Relaxed structures from a DFT study of one Au atom on free-standing graphene with a trivacancy

They can include metastable forms and reference structures, such as a clean host or a free molecule. Learned potentials proposed many of the starting structures, and made any amorphous part.

A slab (AuC69, net moment 1 μB), relaxed in r2SCAN+rVV10:
70
Lattice="14.7285 0 0 -7.3642 12.7552 0 0 0 14" pbc="T T F"
C 2.444 0.049 7.011
C 4.887 0.093 7.007
C 7.361 0.106 7
C 9.837 0.125 6.992
C 12.261 0.222 6.986
C 2.362 1.451 7.003
C 4.867 1.501 7.006
C 7.34 1.521 6.998
C 9.801 1.539 6.986
C -0.072 1.621 6.976
C 12.231 1.61 6.975
C 1.156 2.245 6.99
C 3.624 2.182 7.006
C 6.104 2.216 7.003
C 8.564 2.234 6.992
C -1.261 2.34 6.971
C 11.005 2.28 6.978
C 3.638 3.615 7.006
C 6.107 3.627 7.006
C 8.567 3.647 6.995
C -1.256 3.728 6.977
C 1.198 3.666 6.993
C 11.018 3.691 6.981
C 4.873 4.325 7.009
C 7.338 4.34 7.005
C -2.487 4.413 6.982
C -0.014 4.398 6.987
C 2.43 4.356 7.003
C 9.794 4.37 6.992
C 4.888 5.747 7.014
C -2.472 5.814 6.992
C -0.004 5.81 6.995
C 2.443 5.773 7.006
C 7.349 5.755 7.012
C 9.808 5.779 7.001
C -3.7 6.504 7.001
C -1.231 6.511 6.997
C 1.227 6.503 7.003
C 3.673 6.47 7.014
C 6.123 6.453 7.018
C 8.582 6.461 7.012
C -3.688 7.917 7.01
C -1.222 7.921 7.004
C 1.237 7.921 7.007
C 3.684 7.889 7.016
C 6.139 7.869 7.024
C 8.602 7.869 7.02
C 7.386 8.548 7.026
C -4.916 8.607 7.017
C -2.451 8.615 7.008
C 0.01 8.626 7.006
C 2.47 8.622 7.011
C 4.914 8.581 7.022
C -4.912 10.041 7.019
C -2.447 10.028 7.011
C 0.016 10.043 7.006
C 2.487 10.048 7.008
C 4.936 10 7.02
C 7.398 9.962 7.029
C 6.176 10.607 7.025
C -6.106 10.725 7.023
C -3.663 10.714 7.014
C -1.215 10.741 7.007
C 3.716 10.748 7.008
C 1.245 10.751 7.004
C -3.716 12.123 7.012
C -1.234 12.15 7.005
C 1.239 12.165 6.999
C 3.734 12.186 6.995
Au 6.816 12.445 6.996

A slab (AuC69, net moment 1 μB), relaxed in r2SCAN+rVV10:
70
Lattice="14.7285 0 0 -7.3642 12.7552 0 0 0 14" pbc="T T F"
C 6.155 7.901 6.946
C 7.403 8.58 6.942
C 7.414 9.994 6.945
C 2.46 0.081 6.973
C 4.903 0.125 6.983
C 7.377 0.138 6.995
C 9.854 0.157 7.011
C 12.277 0.253 7.033
C 2.378 1.483 6.995
C 4.883 1.533 6.985
C 7.356 1.553 6.997
C 9.818 1.571 7.02
C 12.248 1.642 7.049
C 3.64 2.213 6.987
C 6.121 2.248 6.989
C 1.172 2.277 7.023
C 8.581 2.266 7.007
C 11.022 2.312 7.035
C 3.655 3.647 6.984
C 1.214 3.698 7.014
C 6.124 3.659 6.981
C 8.583 3.679 6.999
C 11.035 3.723 7.027
C -1.239 3.76 7.041
C -2.47 4.445 7.027
C 0.003 4.43 7.023
C 2.446 4.388 6.991
C 4.889 4.357 6.975
C 7.354 4.372 6.982
C 9.811 4.402 7.005
C -2.455 5.846 7.006
C 0.013 5.842 7.004
C 2.46 5.805 6.981
C 4.905 5.779 6.964
C 7.366 5.787 6.966
C 9.824 5.811 6.987
C -3.683 6.536 6.988
C -1.215 6.543 7
C 1.243 6.535 6.987
C 3.689 6.502 6.966
C 6.139 6.485 6.955
C 8.599 6.493 6.966
C -3.671 7.949 6.974
C 3.7 7.921 6.961
C 8.618 7.901 6.953
C -1.206 7.953 6.986
C 1.254 7.953 6.979
C -4.899 8.639 6.961
C -2.435 8.647 6.978
C 4.93 8.613 6.952
C 0.027 8.658 6.983
C 2.487 8.654 6.971
C 4.953 10.032 6.962
C -4.896 10.073 6.963
C -2.43 10.06 6.976
C 0.033 10.075 6.983
C 2.503 10.08 6.98
C 6.192 10.64 6.96
C -3.646 10.746 6.97
C -6.09 10.758 6.961
C -1.199 10.773 6.982
C 1.262 10.783 6.988
C 3.733 10.78 6.984
C -3.7 12.155 6.974
C -1.218 12.182 6.987
C 1.255 12.197 6.998
C 3.751 12.217 7.009
Au 6.833 12.476 7.02
C -0.056 1.653 7.055
C -1.245 2.371 7.058

A slab (AuC69, net moment 1 μB), relaxed in r2SCAN+rVV10:
70
Lattice="14.7285 0 0 -7.3642 12.7552 0 0 0 14" pbc="T T F"
C 2.51 0.197 6.891
C 2.437 1.565 6.922
C 4.904 1.558 6.938
C 1.187 2.29 6.93
C 3.676 2.268 6.928
C 6.138 2.259 6.931
C 8.595 2.263 6.942
C -1.23 3.744 6.925
C 1.211 3.707 6.909
C 3.671 3.68 6.908
C 6.134 3.666 6.906
C 8.594 3.673 6.911
C 11.044 3.711 6.922
C -2.464 4.435 6.915
C -0.002 4.435 6.911
C 2.444 4.399 6.902
C 4.899 4.37 6.899
C 7.363 4.366 6.896
C 9.82 4.393 6.904
C -2.463 5.845 6.91
C -0.002 5.849 6.912
C 2.445 5.811 6.906
C 4.895 5.778 6.898
C 7.363 5.775 6.891
C 9.825 5.8 6.898
C -3.693 6.537 6.91
C 1.226 6.543 6.918
C 3.675 6.499 6.911
C 6.126 6.463 6.901
C 8.597 6.476 6.899
C -1.231 6.553 6.92
C 3.678 7.914 6.946
C 6.125 7.862 6.94
C 8.601 7.877 6.934
C -3.7 7.958 6.937
C -1.233 7.967 6.941
C 1.231 7.96 6.944
C -3.693 12.206 6.94
C 4.916 0.148 6.955
C 7.383 0.144 6.977
C 9.862 0.153 7.001
C 12.312 0.236 7.04
C -0.025 1.616 6.983
C 7.37 1.558 6.952
C 9.832 1.565 6.969
C 12.266 1.623 6.988
C -1.219 2.346 6.965
C 11.039 2.3 6.957
C 7.367 8.512 6.964
C 4.908 8.591 6.975
C -4.935 8.652 6.96
C -2.471 8.667 6.953
C 0.002 8.669 6.954
C 2.468 8.655 6.964
C 4.926 10.007 7.044
C -4.974 10.092 7.007
C -2.48 10.086 6.969
C 0.006 10.087 6.974
C 2.486 10.082 6.997
C -3.712 10.784 6.973
C -1.23 10.787 6.973
C 1.244 10.787 6.991
C 3.72 10.777 7.033
C -1.216 12.197 6.975
C 1.257 12.199 6.994
C 3.759 12.217 7.033
C 7.368 9.89 7.058
C 6.173 10.584 7.109
C 8.497 10.738 7.093
Au 6.875 12.39 7.093
